Relaxed surfaces of Cs3KNa2Y2O2F10 (C2/c)

Miller indices refer to the conventional cell with roughly a = 8.8 Å, b = 18.4 Å, c = 8.8 Å, beta = 90.1°. A slab's termination, or an adsorbate's site, needn't be the most stable one. Unless it was free, the lattice is the bulk crystal's, which may come from another functional.

A (001) slab (12 Cs, 40 F, 4 K, 8 Na, 8 O and 8 Y atoms), relaxed in r2SCAN+rVV10 with the first 40 atoms held:
80
Lattice="8.869 0 0 4.4345 9.26 0 0 0 32.2959" pbc="T T F"
F 2.255 2.361 12.614
K 8.922 3.954 12.645
Cs 4.487 4.617 12.645
F 6.599 6.945 12.648
F 11.244 6.945 12.641
Cs 4.487 9.228 12.645
Cs 8.922 9.249 12.645
F 6.719 2.361 12.676
O 7.338 4.623 14.455
F 4.509 2.215 14.787
F 8.901 2.263 14.789
Y 6.748 6.804 14.821
F 6.716 9.006 14.845
F 6.714 0.254 14.869
Na 2.284 1.953 14.854
Y 6.682 2.456 14.892
F 4.528 6.997 14.925
F 8.921 7.045 14.926
Na 11.146 7.307 14.859
O 6.092 4.637 15.258
F 6.71 6.899 17.038
Cs 0.074 0.032 17.069
Cs 4.508 0.011 17.069
F 2.186 2.315 17.072
F 6.83 2.315 17.065
Cs 8.943 4.643 17.069
K 4.508 5.306 17.069
F 11.175 6.899 17.099
O 2.924 4.637 18.879
Y 2.334 2.456 19.245
F 4.488 6.997 19.213
F 8.964 7.045 19.211
F 2.302 0.254 19.269
Na 6.732 1.953 19.283
F 8.984 2.263 19.349
Y 11.138 6.804 19.316
Na 6.739 7.307 19.278
F 11.17 9.006 19.292
F 4.507 2.215 19.35
O 10.547 4.623 19.682
Cs 8.823 4.77 8.138
F 2.075 2.156 8.249
F 6.667 6.945 8.247
F 11.124 7.018 8.276
Cs 8.82 9.202 8.337
K 4.876 5.077 8.429
Cs 4.539 9.164 8.352
F 6.558 3.216 8.563
O 2.908 4.617 10.021
F 2.24 0.219 10.441
Na 6.663 2.05 10.421
Y 2.26 2.444 10.383
Y 11.122 6.795 10.45
F 4.469 6.976 10.408
F 8.948 7.085 10.392
F 11.151 9.029 10.387
F 4.414 2.111 10.499
F 8.932 2.183 10.521
Na 6.723 7.263 10.458
O 10.446 4.623 10.686
Cs 0.144 0.013 21.481
F 6.743 2.19 21.529
F 2.373 2.349 21.479
Cs 4.494 4.599 21.456
F 11.256 6.897 21.503
F 6.738 7.001 21.491
Cs 8.998 9.251 21.502
K 9.431 4.52 21.99
O 6.984 4.593 22.988
F 9.037 2.397 23.616
Y 6.835 2.471 23.639
Y 6.851 6.726 23.607
F 9.048 6.776 23.578
Na 2.422 1.818 23.652
F 4.655 2.409 23.693
F 4.671 6.798 23.679
Na 11.297 7.384 23.669
F 6.856 0.307 23.803
F 6.877 8.893 23.77
O 6.942 4.605 24.488

A (11-1) slab (12 Cs, 40 F, 4 K, 8 Na, 8 O and 8 Y atoms), relaxed in r2SCAN+rVV10 with the first 38 atoms held:
80
Lattice="10.267 0 0 -3.8488 11.953 0 0 0 29.6182" pbc="T T F"
F 7.625 2.403 12.516
O -0.866 4.863 12.537
Y 1.371 5.418 12.498
F 6.532 5.468 12.502
O -2.803 10.835 12.532
F 5.691 8.486 12.593
F 4.66 11.345 12.597
Y -0.581 11.382 12.59
F 3.343 6.059 13.239
F 5.267 0.066 13.256
Cs 4.544 3.14 13.332
Cs 2.582 9.104 13.319
Na 5.336 6.692 13.949
Na 7.257 0.716 13.957
F 2.547 0.895 14.047
F 1.441 3.828 14.044
F -0.389 9.724 13.997
F 0.588 6.743 14.111
K 6.177 10.261 14.593
K -0.947 4.677 15.025
F 4.642 8.195 15.507
F 6.532 2.091 15.571
F 5.619 5.214 15.622
F 3.788 11.111 15.575
Na 1.821 2.27 15.661
Na -0.106 8.247 15.669
Cs 2.648 5.835 16.299
Cs 0.685 11.799 16.286
F 3.811 2.92 16.362
F 1.886 8.88 16.379
F 0.57 3.594 17.021
Y 5.811 3.557 17.029
F -0.461 6.453 17.026
F 1.453 0.583 17.102
O 8.033 4.104 17.086
F -1.303 9.471 17.116
Y 3.858 9.521 17.12
O 6.096 10.076 17.082
F 4.113 1.147 8.538
K -1.791 11.879 9.009
F 6.476 8.708 9.691
F 7.495 5.667 9.765
F 9.669 0.017 9.876
Na 3.79 2.768 9.898
Na 1.776 8.874 9.984
Cs 6.414 0.463 10.243
Cs 4.732 6.493 10.315
F 3.753 9.536 10.414
F 5.825 3.359 10.483
Y 5.796 10.164 11.081
F 0.616 10.279 11.057
F 2.661 4.239 11.153
O -0.326 4.474 11.194
F 1.455 7.143 11.16
O -2.199 10.577 11.199
F 3.172 1.171 11.271
Y 7.685 4.212 11.26
Cs -1.596 7.749 11.591
Cs 0.332 1.756 12.152
Cs 8.747 1.23 17.466
Cs 6.825 7.19 18.028
F 5.906 1.815 18.347
O 7.429 4.362 18.42
O 5.556 10.465 18.424
Y -2.455 10.727 18.358
Y -0.566 4.775 18.538
F 3.774 7.796 18.458
F 2.568 10.7 18.465
F 4.614 4.66 18.562
F -0.595 11.58 19.135
F 1.476 5.403 19.204
Cs 0.498 8.446 19.303
Cs 2.664 2.523 19.375
Na 3.454 6.065 19.634
Na 5.289 0.218 19.72
F -0.59 2.969 19.742
F -1.247 6.231 19.927
F -2.266 9.272 19.853
K 7.021 3.06 20.609
F 4.966 1.838 21.08

A (111) slab (12 Cs, 40 F, 4 K, 8 Na, 8 O and 8 Y atoms), relaxed in r2SCAN+rVV10 with the first 27 atoms held:
80
Lattice="10.267 0 0 3.8125 11.9021 0 0 0 28.2695" pbc="T T F"
Na 9.139 1.979 12.601
Na 11.042 7.922 12.602
F 4.391 1.823 12.669
F 7.155 10.796 12.673
F 5.238 4.779 12.786
F 6.332 7.851 12.789
Cs 2.226 4.181 13.457
Cs 4.155 10.124 13.465
F 10.317 6.454 14.133
F 11.41 9.525 14.136
F 9.494 3.509 14.25
Na 3.697 0.424 14.321
F 8.446 0.58 14.254
Na 5.607 6.383 14.32
Cs 6.385 2.848 14.938
F 7.597 5.751 15.037
Cs 8.33 8.787 14.951
F 9.502 11.683 15.022
F 3.414 2.236 15.623
Y 9.596 5.152 15.738
F 5.227 8.149 15.707
F 6.313 11.01 15.684
Y 11.474 11.01 15.734
F 4.355 5.163 15.774
K 9.98 1.697 16.217
O 11.818 5.149 16.288
O 13.712 11.104 16.283
F 12.159 5.937 8.295
F 2.931 8.937 8.341
Na 7.582 5.784 8.631
F 1.085 2.481 8.733
Na 9.514 11.731 8.689
F 9.529 5.072 9.013
F 11.601 11.313 8.96
Cs 10.418 8.041 9.057
Cs 8.495 2.291 9.202
K 4.065 6.845 9.39
F 7.217 7.592 9.64
Y 11.578 4.41 9.705
F 5.277 1.575 9.789
F 6.473 4.443 9.79
O 3.595 4.336 9.91
Y 13.397 10.377 9.86
F 8.292 10.465 9.852
O 5.376 10.314 9.968
K 2.608 0.856 10.382
O 4.791 9.171 10.744
O 2.965 3.39 10.87
Y 7.035 9.168 11.148
F 9.621 0.225 11.185
Y 5.171 3.301 11.171
F 11.459 6.124 11.155
F 12.164 9.29 11.209
F 10.326 3.371 11.28
F 7.158 2.571 11.891
F 9.036 8.524 11.853
Cs 8.37 5.503 12.043
Cs 10.188 11.498 12.081
O 11.225 3.844 16.673
O 13.119 9.853 16.826
K 2.819 7.266 16.915
F 8.399 3.817 17.041
F 7.545 0.768 17.175
Y 3.219 3.802 17.154
Y 5.163 9.825 17.171
F 10.258 9.927 17.224
F 9.346 6.558 17.423
F 5.271 3.177 17.774
F 7.197 9.117 17.764
Cs 4.256 0.258 17.872
Cs 6.218 6.098 17.92
Na 9.146 8.483 18.247
Na 7.263 2.561 18.391
F 3.281 5.37 18.626
F 4.493 8.349 18.59
F 2.52 2.437 18.658
F 5.337 11.33 18.671
Cs 12.938 11.385 19.51
Cs 10.677 4.101 19.594
F 8.71 2.177 19.889
